Relaxed point defects in Cu2In2Te3S (C2)

Each is one defect in a periodic cell, named by the atoms that it adds and removes. Nearby atoms may have rearranged, and its site needn't be the most stable one. Unless it was free, the lattice is the bulk crystal's, which may come from another functional.

In in place of one Te atom (Cu12In13S6Te17, charge -2, atomic moments summing to 0.5 μB), relaxed in r2SCAN+rVV10:
48
Lattice="4.0408 -9.0208 5.3941 4.0408 9.0208 5.3941 -5.3911 0 10.8094" pbc="T T T"
Te 1.257 -1.65 4.247
Cu -0.726 -0.011 4.467
In 0.918 4.356 4.739
Te 3.997 1.602 5.391
Cu 2.164 -3.059 6.218
Te 0.122 1.377 6.515
Cu 2.127 2.974 6.533
In 4.685 -0.317 7.38
In 4.588 5.861 7.397
In 4.618 -6.158 7.793
S 2.622 -7.926 8.014
S 2.697 -1.797 8.032
S 2.747 4.294 8.228
In 0.779 -6.386 8.702
In 0.703 -0.339 8.671
In 0.747 5.771 8.716
Te 5.277 1.308 9.589
Te -1.466 4.376 9.639
Te -1.545 -1.67 9.668
Cu 3.053 -2.932 9.924
Cu -3.522 -0.006 9.909
Cu 3.346 2.957 9.954
Te 1.337 1.506 10.728
Te 1.193 -4.481 10.788
Te 1.373 7.558 10.813
Cu 6.094 -0.11 11.595
Cu -0.636 2.928 11.637
Cu -0.731 -2.968 11.747
Te 4.053 -1.665 11.918
Te -2.666 1.374 11.906
Te 4.232 4.332 11.95
In 1.923 -6.257 12.857
In 1.887 -0.222 12.891
In 1.973 5.699 12.865
S 0.127 4.13 13.396
S -0.009 -7.773 13.483
S -0.036 -1.753 13.526
In -1.974 -0.191 14.071
In -1.941 -6.243 14.162
In -2.156 5.211 14.16
Te 2.566 1.329 15.107
Cu 0.637 -2.934 15.349
Cu 0.62 2.992 15.288
Te -1.425 7.48 16.044
Te -1.257 -4.504 16.212
Cu 3.417 -0.048 17.125
Te 1.531 -1.743 17.448
Te 1.382 4.358 17.353

In in place of one Cu atom (Cu11In13S6Te18, charge +2), relaxed in r2SCAN+rVV10:
48
Lattice="4.0408 -9.0208 5.3941 4.0408 9.0208 5.3941 -5.3911 0 10.8094" pbc="T T T"
Te 1.431 -1.83 4.18
Te 1.227 4.378 4.259
In -0.699 -0.09 4.591
Cu 2.138 3.06 6.25
Cu 2.097 -3.082 6.354
Te 0.155 1.473 6.744
In 4.601 5.68 7.327
In 4.709 -6.209 7.437
In 4.628 -0.262 7.486
S 2.668 -7.709 8.001
S 2.7 -1.789 8.09
S 2.708 4.212 8.105
In 0.714 5.666 8.604
In 0.678 -6.216 8.755
In 0.794 -0.338 8.839
Te -1.489 -1.65 9.676
Te 5.254 1.357 9.659
Te -1.474 4.355 9.672
Cu 3.322 -2.991 9.894
Cu -3.423 0.011 9.906
Cu 3.299 2.991 9.91
Te 1.348 -4.421 10.797
Te 1.345 1.562 10.822
Te 1.131 7.438 10.834
Cu 6.131 -0.014 11.646
Cu -0.623 -2.992 11.698
Cu -0.622 3.008 11.698
Te 4.168 -1.637 11.913
Te -2.567 1.354 11.921
Te 4.148 4.351 11.917
In 1.81 -6.221 12.89
In 1.948 -0.269 12.876
In 1.954 5.68 12.956
S -0.035 -7.797 13.514
S 0.012 -1.777 13.493
S -0.022 4.224 13.501
In -1.974 -6.282 14.133
In -1.83 -0.177 14.11
In -1.943 5.755 14.119
Te 2.554 1.352 15.059
Cu 0.627 -2.998 15.29
Cu 0.62 3.024 15.302
Te -1.336 -4.454 16.178
Te -1.326 1.569 16.229
Te -1.343 7.584 16.174
Cu 3.313 0.046 17.124
Te 1.426 -1.666 17.341
Te 1.49 4.349 17.33

In in place of one Cu atom (Cu11In13S6Te18, charge +1, atomic moments summing to 0.6 μB), relaxed in r2SCAN+rVV10:
48
Lattice="4.0408 -9.0208 5.3941 4.0408 9.0208 5.3941 -5.3911 0 10.8094" pbc="T T T"
Te 1.462 -1.807 4.227
Te 1.219 4.36 4.264
In -0.826 -0.092 4.411
Te 4.038 1.55 5.423
Cu 2.111 3.043 6.272
Cu 2.092 -3.074 6.392
Te 0.168 1.398 6.693
In 4.751 -6.147 7.37
In 4.642 5.718 7.39
In 4.593 -0.287 7.47
S 2.665 -7.519 7.8
S 2.677 -1.793 8.136
S 2.721 4.24 8.096
In 0.706 -6.18 8.722
In 0.73 5.677 8.685
In 0.771 -0.308 8.842
Te 5.249 1.362 9.611
Te -1.486 -1.665 9.675
Te -1.484 4.329 9.667
Cu 3.323 -3.001 9.926
Cu -3.422 -0.006 9.903
Cu 3.317 3.016 9.896
Te 1.355 -4.439 10.821
Te 1.37 1.584 10.835
Te 1.091 7.354 10.953
Cu 6.119 0.015 11.6
Cu -0.613 -2.993 11.695
Cu -0.637 2.986 11.708
Te 4.207 -1.652 11.942
Te -2.564 1.321 11.929
Te 4.109 4.397 11.919
In 1.867 -6.279 12.882
In 2.002 -0.243 12.876
In 1.875 5.622 13.001
S -0.03 -7.803 13.519
S 0.064 -1.753 13.458
S -0.088 4.15 13.558
In -1.956 -6.268 14.142
In -1.821 -0.213 14.118
In -1.956 5.754 14.142
Te 2.599 1.36 15.077
Cu 0.655 -2.975 15.253
Cu 0.617 2.976 15.339
Te -1.319 -4.393 16.145
Te -1.34 7.584 16.192
Cu 3.308 0.027 17.144
Te 1.405 -1.669 17.35
Te 1.494 4.349 17.328

One Cu vacancy (Cu31In32S16Te48, charge -1), relaxed in r2SCAN+rVV10:
127
Lattice="-10.7771 -12.0277 -5.3835 10.7771 -12.0277 5.3835 -5.3911 -12.0277 10.8094" pbc="T T T"
S -5.387 -7.807 -2.689
In -7.35 -12.324 -2.055
Te -2.792 -16.679 -1.142
Te -9.626 -13.564 -1.106
Te -2.79 -10.671 -1.142
Te -2.791 -4.661 -1.133
Cu -4.77 -15.041 -0.882
Cu -4.771 -9.032 -0.879
Te -6.753 -16.474 0.006
Te -6.746 -10.477 0
Te -0.004 -7.476 0.001
Te 0 -1.455 0.02
Cu -8.72 -14.971 0.837
Cu -1.966 -24.028 0.906
Cu -8.7 -21.054 0.906
Cu -1.965 -18.048 0.888
Cu -1.964 -12.034 0.891
Cu -1.966 -6.016 0.903
Te -3.949 -19.68 1.136
Te -3.941 -13.675 1.148
Te -3.939 -7.666 1.149
Te -10.667 -16.665 1.166
In 0.537 -21.333 2.082
In -6.164 -18.288 2.076
In 0.58 -15.296 2.075
In -6.174 -12.282 2.078
In 0.585 -9.279 2.084
In 0.595 -3.229 2.152
S -1.347 -22.828 2.712
S -8.076 -19.837 2.719
S -1.345 -16.832 2.702
S -8.096 -13.812 2.702
S 5.396 -13.824 2.703
S -1.346 -10.814 2.704
S -1.347 -4.788 2.71
In -3.232 -21.314 3.288
In -10.009 -18.296 3.322
In 3.448 -18.315 3.324
In -3.273 -15.295 3.319
In 3.468 -12.287 3.315
In -3.276 -9.28 3.328
In 3.462 -6.26 3.31
Te 7.972 -10.673 4.241
Te -5.46 -22.694 4.267
Te -12.22 -19.697 4.282
Te 1.239 -19.719 4.266
Te -5.494 -16.685 4.265
Te 1.246 -13.682 4.256
Te -5.497 -10.677 4.265
Te 1.247 -7.664 4.26
Cu -7.439 -21.058 4.526
Cu -0.728 -18.06 4.511
Cu -7.466 -15.034 4.511
Cu 6.025 -15.036 4.517
Cu -0.725 -12.034 4.515
Cu 6.004 -9.025 4.496
Cu -0.717 -6.007 4.521
Te -2.59 -25.49 5.424
Te -9.422 -22.503 5.416
Te -2.701 -19.509 5.4
Te -9.425 -16.499 5.416
Te 4.049 -16.495 5.395
Te -2.695 -13.487 5.405
Te 4.043 -10.483 5.399
Te -2.689 -7.469 5.407
Cu -4.661 -30.075 6.299
Cu -11.412 -27.07 6.307
Cu -4.597 -24.093 6.277
Cu -11.397 -21.059 6.312
Cu 2.005 -21.116 6.326
Cu -4.657 -18.049 6.295
Cu 2.079 -15.043 6.288
Cu -4.666 -12.034 6.297
Te 0.068 -22.805 6.424
Te -6.614 -25.695 6.543
Te 0.105 -16.69 6.539
Te 0.103 -10.672 6.546
Te -13.372 -22.696 6.58
Te -6.625 -19.696 6.558
Te -6.634 -13.686 6.552
Te 6.856 -13.686 6.552
In -2.145 -27.315 7.476
In -8.85 -24.323 7.493
In -2.05 -21.343 7.452
In -8.85 -18.303 7.5
In 4.61 -18.307 7.481
In -2.112 -15.296 7.487
In 4.641 -12.287 7.485
In -2.121 -9.281 7.49
S -4.045 -28.872 8.122
S -10.78 -25.851 8.114
S -4.019 -22.847 8.096
S 2.681 -19.848 8.09
S -4.044 -16.825 8.105
S 2.7 -13.82 8.097
S -4.048 -10.814 8.109
In -5.961 -27.319 8.717
In 0.752 -24.267 8.672
In -5.942 -21.324 8.724
In 0.761 -18.309 8.721
In -5.96 -15.281 8.747
In 0.772 -12.289 8.723
In 7.524 -15.258 8.774
Te -1.465 -19.701 9.647
Te 5.287 -16.688 9.65
Te -1.426 -25.716 9.662
Te -1.457 -13.673 9.663
Cu -3.409 -30.079 9.932
Cu -3.401 -24.069 9.908
Cu 3.309 -21.055 9.906
Cu -3.428 -18.048 9.915
Cu 3.32 -15.039 9.911
Cu -3.429 -12.026 9.929
Te -5.38 -31.526 10.812
Te -5.383 -25.511 10.806
Te 1.338 -22.506 10.795
Te 1.341 -16.489 10.795
Cu -0.609 -27.069 11.697
Cu -0.63 -21.049 11.684
Te -2.591 -22.705 11.945
Te 4.143 -19.693 11.935
Te -2.613 -16.681 11.946
Te -2.582 -28.713 11.954
In 1.923 -24.312 12.87
In 1.924 -18.296 12.878
S -0.007 -19.829 13.495
In 4.803 -21.303 14.119
